Relaxed point defects in Zn2GaO2N (Cmc21)

Each is one defect in a periodic cell, named by the atoms that it adds and removes. Nearby atoms may have rearranged, and its site needn't be the most stable one. Unless it was free, the lattice is the bulk crystal's, which may come from another functional.

One interstitial Co atom (CoGa12N12O24Zn24, charge +3), relaxed in HSE06:
73
Lattice="-9.6069 0 0 -4.8034 8.3851 0 0 0 -10.4584" pbc="T T T"
Zn -8.034 0.962 -10.457
Ga -9.603 3.418 -10.395
Zn -11.402 6.737 -10.235
Zn -7.809 6.735 -10.238
O -11.009 4.714 -10.04
O -8.198 4.709 -10.039
O -6.334 1.809 -9.89
O -3.274 1.803 -9.891
N -9.606 7.402 -9.866
N -4.797 4.707 -9.755
O -13.004 7.486 -9.764
O -6.212 7.495 -9.765
N -9.606 1.787 -9.672
Ga -4.8 4.721 -7.868
Ga -9.606 7.479 -7.896
Zn -6.359 1.831 -7.839
Zn -3.255 1.828 -7.842
Ga -9.606 1.888 -7.79
Zn -11.163 4.633 -7.827
Zn -8.056 4.63 -7.833
Zn -12.91 7.459 -7.715
Zn -6.313 7.462 -7.714
O -6.35 3.762 -7.306
O -3.255 3.756 -7.305
O -8.061 6.547 -7.315
O -11.153 6.553 -7.316
N -4.808 0.833 -7.203
O -8.062 0.977 -7.194
O -1.545 0.982 -7.194
N -9.61 3.668 -7.183
N -4.809 6.429 -7.077
Ga -4.805 0.859 -5.31
Ga -9.607 3.685 -5.296
Zn -6.325 3.739 -5.274
Zn -3.272 3.734 -5.27
Zn -11.163 6.548 -5.263
Zn -8.044 6.543 -5.261
Zn -8.051 0.973 -5.177
Zn -1.546 0.977 -5.179
Ga -4.805 6.443 -5.206
O -6.322 1.826 -4.668
O -3.284 1.818 -4.669
O -11.154 4.627 -4.69
O -8.058 4.621 -4.69
O -12.863 7.414 -4.589
O -6.354 7.42 -4.59
N -9.602 7.5 -4.569
N -9.601 1.977 -4.497
N -4.797 4.701 -4.516
Zn -6.33 1.842 -2.66
Zn -3.279 1.84 -2.662
Zn -11.249 4.561 -2.731
Zn -7.963 4.556 -2.732
Ga -9.605 7.565 -2.719
Ga -9.605 1.979 -2.638
Ga -4.799 4.713 -2.649
Zn -12.937 7.482 -2.615
Zn -6.292 7.481 -2.615
O -8.081 1.008 -2.017
O -1.522 1.011 -2.02
O -6.323 3.747 -2.029
O -3.276 3.743 -2.028
N -4.805 0.86 -1.931
O -10.963 6.426 -1.87
O -8.248 6.42 -1.873
N -4.81 6.453 -1.877
N -9.604 3.815 -1.829
Co -9.607 5.587 -0.791
Ga -4.804 0.865 -0.063
Zn -1.569 0.966 -0.005
Zn -6.332 3.739 -0.025
Zn -3.26 3.737 -0.023
Ga -4.806 6.439 0.001

One interstitial Co atom (CoGa12N12O24Zn24, charge +2, atomic moments summing to 2.9 μB), loosely relaxed in HSE06:
73
Lattice="-9.6069 0 0 -4.8034 8.3851 0 0 0 -10.4584" pbc="T T T"
Zn -6.329 3.725 -10.456
Zn -3.263 3.722 -10.455
Ga -9.602 3.499 -10.365
Zn -11.361 6.649 -10.204
Zn -7.849 6.642 -10.184
O -6.335 1.798 -9.884
O -3.273 1.791 -9.885
O -11.107 4.639 -9.926
O -8.095 4.628 -9.916
N -9.604 7.435 -9.824
O -12.973 7.468 -9.781
O -6.241 7.476 -9.78
N -9.604 1.821 -9.69
N -4.795 4.711 -9.75
Ga -4.801 4.722 -7.866
Ga -9.608 7.497 -7.884
Zn -6.362 1.832 -7.845
Zn -3.252 1.829 -7.847
Ga -9.606 1.891 -7.806
Zn -11.17 4.622 -7.822
Zn -8.048 4.616 -7.821
Zn -12.906 7.452 -7.733
Zn -6.315 7.456 -7.728
O -6.336 3.755 -7.28
O -3.267 3.75 -7.282
O -11.152 6.555 -7.303
O -8.062 6.55 -7.304
N -4.808 0.853 -7.194
O -8.063 0.974 -7.204
O -1.543 0.979 -7.203
N -9.611 3.66 -7.166
N -4.808 6.43 -7.079
Ga -4.805 0.881 -5.313
Ga -9.608 3.669 -5.287
Zn -6.32 3.741 -5.261
Zn -3.276 3.737 -5.26
Zn -11.169 6.556 -5.26
Zn -8.038 6.552 -5.259
Zn -8.056 0.965 -5.178
Zn -1.542 0.97 -5.179
Ga -4.804 6.454 -5.204
O -6.328 1.829 -4.656
O -3.279 1.823 -4.659
O -11.153 4.627 -4.695
O -8.06 4.622 -4.697
O -12.867 7.417 -4.604
O -6.348 7.422 -4.606
N -9.602 7.519 -4.601
N -9.601 1.963 -4.496
N -4.797 4.709 -4.506
Ga -9.609 7.616 -2.758
Zn -11.263 4.569 -2.737
Zn -7.953 4.558 -2.744
Zn -6.35 1.85 -2.639
Zn -3.264 1.846 -2.643
Ga -9.606 1.967 -2.628
Ga -4.8 4.727 -2.634
Zn -12.88 7.446 -2.595
Zn -6.343 7.45 -2.595
O -8.079 0.998 -2.018
O -1.527 1.003 -2.02
O -6.325 3.758 -2.019
O -3.277 3.751 -2.019
O -11.09 6.541 -2.013
O -8.128 6.531 -2.01
N -4.807 0.887 -1.926
N -9.608 3.759 -1.851
N -4.81 6.465 -1.882
Co -9.6 5.626 -1.004
Ga -4.805 0.85 -0.052
Zn -8.041 0.958 -0.004
Zn -1.56 0.962 -0.007
Ga -4.806 6.441 -0.008

One interstitial Co atom (CoGa12N12O24Zn24, charge +1, atomic moments summing to 2 μB), loosely relaxed in HSE06:
73
Lattice="-9.6069 0 0 -4.8034 8.3851 0 0 0 -10.4584" pbc="T T T"
Zn -8.077 0.962 -10.453
Zn -8.077 6.555 -10.448
O -6.367 1.827 -9.868
O -8.003 4.634 -9.873
O -12.903 7.431 -9.877
O -6.344 7.383 -9.866
O -3.278 1.632 -9.758
O -11.008 4.689 -9.811
N -4.797 4.725 -9.754
N -9.648 1.964 -9.747
N -9.633 7.494 -9.742
Co -1.907 2.856 -9.388
Ga -4.786 4.714 -7.866
Ga -9.618 7.516 -7.865
Zn -6.352 1.843 -7.837
Ga -9.575 1.915 -7.817
Zn -8.048 4.641 -7.842
Zn -12.875 7.429 -7.844
Zn -6.364 7.424 -7.831
Zn -11.133 4.71 -7.688
Zn -3.298 1.772 -7.642
O -8.059 0.959 -7.259
O -6.329 3.763 -7.281
O -8.082 6.56 -7.262
O -1.509 0.949 -7.224
O -3.264 3.759 -7.236
N -4.809 6.457 -7.16
O -11.158 6.597 -7.217
N -4.865 0.838 -7.082
N -9.584 3.666 -7.125
Zn -6.353 3.739 -5.258
Ga -4.807 6.468 -5.285
Zn -8.045 0.946 -5.221
Ga -4.832 0.854 -5.208
Zn -1.532 0.948 -5.196
Ga -9.588 3.665 -5.243
Zn -3.25 3.746 -5.194
Zn -8.065 6.549 -5.235
Zn -11.158 6.566 -5.192
O -3.271 1.812 -4.653
O -11.134 4.627 -4.665
O -8.055 4.627 -4.659
O -6.344 7.41 -4.659
O -6.351 1.835 -4.617
N -4.816 4.727 -4.576
O -12.887 7.414 -4.636
N -9.587 1.924 -4.534
N -9.6 7.504 -4.493
Ga -9.583 1.937 -2.664
Zn -8.03 4.654 -2.651
Ga -4.842 4.755 -2.719
Zn -6.358 7.405 -2.652
Zn -6.355 1.842 -2.598
Zn -3.263 1.809 -2.636
Zn -11.114 4.663 -2.649
Zn -12.873 7.433 -2.615
Ga -9.603 7.521 -2.62
O -3.264 3.777 -2.178
O -1.521 0.96 -2.086
O -8.076 0.969 -2.012
O -6.323 3.773 -2.034
O -11.15 6.564 -2.02
O -8.066 6.561 -2.017
N -4.805 0.877 -1.882
N -9.577 3.681 -1.946
N -4.811 6.456 -1.911
Zn -3.424 3.909 -0.292
Zn -1.486 0.796 -0.133
Ga -9.481 3.722 -0.094
Ga -4.841 0.839 -0.005
Zn -6.329 3.736 -0.011
Ga -4.818 6.461 -0.032
Zn -11.184 6.576 0

One interstitial Co atom (CoGa12N12O24Zn24, atomic moments summing to 1.1 μB), loosely relaxed in HSE06:
73
Lattice="-9.6069 0 0 -4.8034 8.3851 0 0 0 -10.4584" pbc="T T T"
Zn -6.345 3.757 -10.454
Zn -8.1 6.537 -10.457
O -6.431 1.838 -9.884
O -8.074 4.621 -9.903
O -11.103 4.758 -9.896
O -6.329 7.281 -9.894
O -12.898 7.445 -9.894
N -4.796 4.714 -9.763
N -9.632 1.947 -9.737
N -9.597 7.567 -9.748
O -3.668 2.06 -9.622
Co -1.885 2.15 -9.606
Zn -6.349 1.85 -7.855
Zn -11.163 4.634 -7.866
Zn -8.057 4.637 -7.875
Ga -4.782 4.714 -7.885
Zn -12.857 7.433 -7.855
Ga -9.611 7.535 -7.868
Zn -6.35 7.451 -7.854
Ga -9.621 1.926 -7.813
Zn -3.28 1.847 -7.625
O -8.064 0.967 -7.271
O -6.335 3.773 -7.278
O -11.141 6.567 -7.265
O -8.071 6.563 -7.293
N -9.601 3.691 -7.154
O -3.263 3.813 -7.186
N -4.799 6.462 -7.182
N -4.854 0.858 -7.08
O -1.508 0.928 -7.142
Zn -8.029 0.96 -5.254
Ga -9.591 3.697 -5.282
Zn -6.343 3.758 -5.252
Ga -4.786 6.455 -5.311
Zn -8.072 6.552 -5.275
Ga -4.814 0.872 -5.212
Zn -3.239 3.772 -5.183
Zn -11.138 6.565 -5.243
Zn -1.527 0.956 -5.148
O -8.054 4.642 -4.663
O -12.872 7.422 -4.666
O -6.339 7.384 -4.713
O -6.339 1.847 -4.617
O -3.269 1.837 -4.626
N -9.556 1.958 -4.578
O -11.122 4.648 -4.65
N -4.809 4.737 -4.544
N -9.592 7.515 -4.506
Zn -6.356 7.306 -2.75
Ga -9.554 1.966 -2.717
Ga -4.804 4.735 -2.675
Zn -6.337 1.857 -2.599
Zn -3.234 1.856 -2.589
Zn -8.044 4.643 -2.644
Zn -11.132 4.676 -2.635
Zn -12.858 7.444 -2.646
Ga -9.591 7.54 -2.631
O -1.477 0.89 -2.313
O -3.252 3.799 -2.095
O -8.068 0.98 -2.038
O -6.328 3.784 -2.034
O -11.138 6.595 -2.039
O -8.063 6.56 -2.034
N -4.785 0.894 -1.889
N -9.595 3.68 -1.947
N -4.791 6.473 -1.926
Zn -1.309 0.509 -0.442
Ga -9.619 3.711 -0.073
Zn -3.25 3.865 -0.096
Ga -4.85 0.916 -0.005
Zn -8.088 0.978 -0.009
Ga -4.766 6.404 -0.044
Zn -11.147 6.64 -0.012

One interstitial Co atom (CoGa12N12O24Zn24, charge -1), relaxed in HSE06:
73
Lattice="-9.6069 0 0 -4.8034 8.3851 0 0 0 -10.4584" pbc="T T T"
Zn -8.118 6.508 -10.45
Zn -6.353 3.749 -10.442
O -6.422 1.824 -9.895
O -8.097 4.597 -9.91
O -11.08 4.854 -9.869
O -6.341 7.216 -9.889
O -12.899 7.439 -9.895
N -4.79 4.711 -9.776
N -9.58 1.916 -9.74
N -9.585 7.583 -9.749
O -3.707 2.105 -9.606
Co -1.855 2.223 -9.619
Zn -6.345 1.841 -7.87
Zn -11.169 4.615 -7.88
Zn -8.071 4.623 -7.893
Ga -4.782 4.712 -7.899
Zn -12.857 7.438 -7.861
Ga -9.61 7.54 -7.871
Zn -6.355 7.452 -7.873
Ga -9.644 1.92 -7.84
Zn -3.257 1.848 -7.68
O -8.06 0.968 -7.266
O -6.338 3.771 -7.287
O -11.139 6.571 -7.26
O -8.077 6.554 -7.293
O -3.273 3.822 -7.169
N -4.801 6.461 -7.191
N -4.84 0.866 -7.082
O -1.505 0.909 -7.121
N -9.604 3.681 -7.143
Zn -8.033 0.966 -5.262
Ga -9.592 3.69 -5.275
Zn -6.347 3.758 -5.265
Zn -8.07 6.549 -5.28
Ga -4.788 6.452 -5.322
Ga -4.802 0.878 -5.218
Zn -3.24 3.769 -5.18
Zn -11.136 6.565 -5.25
Zn -1.527 0.955 -5.135
O -8.054 4.641 -4.657
O -12.874 7.421 -4.674
O -6.338 7.375 -4.705
O -6.334 1.848 -4.624
O -3.267 1.84 -4.608
N -9.554 1.957 -4.559
O -11.12 4.651 -4.645
N -4.816 4.738 -4.549
N -9.589 7.519 -4.511
Ga -9.561 1.958 -2.694
Ga -4.807 4.733 -2.677
Zn -6.357 7.308 -2.733
Zn -12.861 7.445 -2.654
Zn -6.327 1.859 -2.602
Zn -3.21 1.863 -2.555
Zn -8.05 4.633 -2.63
Zn -11.133 4.673 -2.622
Ga -9.586 7.546 -2.636
O -1.471 0.874 -2.3
O -8.052 0.976 -2.058
O -3.258 3.812 -2.114
O -11.136 6.604 -2.055
O -6.328 3.782 -2.035
O -8.07 6.555 -2.037
N -4.778 0.895 -1.893
N -9.599 3.678 -1.943
N -4.786 6.469 -1.934
Zn -1.39 0.514 -0.369
Ga -9.694 3.674 -0.055
Zn -3.204 3.868 -0.074
Ga -4.762 6.399 -0.051
Ga -4.81 0.933 -0.002
Zn -8.081 0.971 -0.027
Zn -11.143 6.689 -0.026
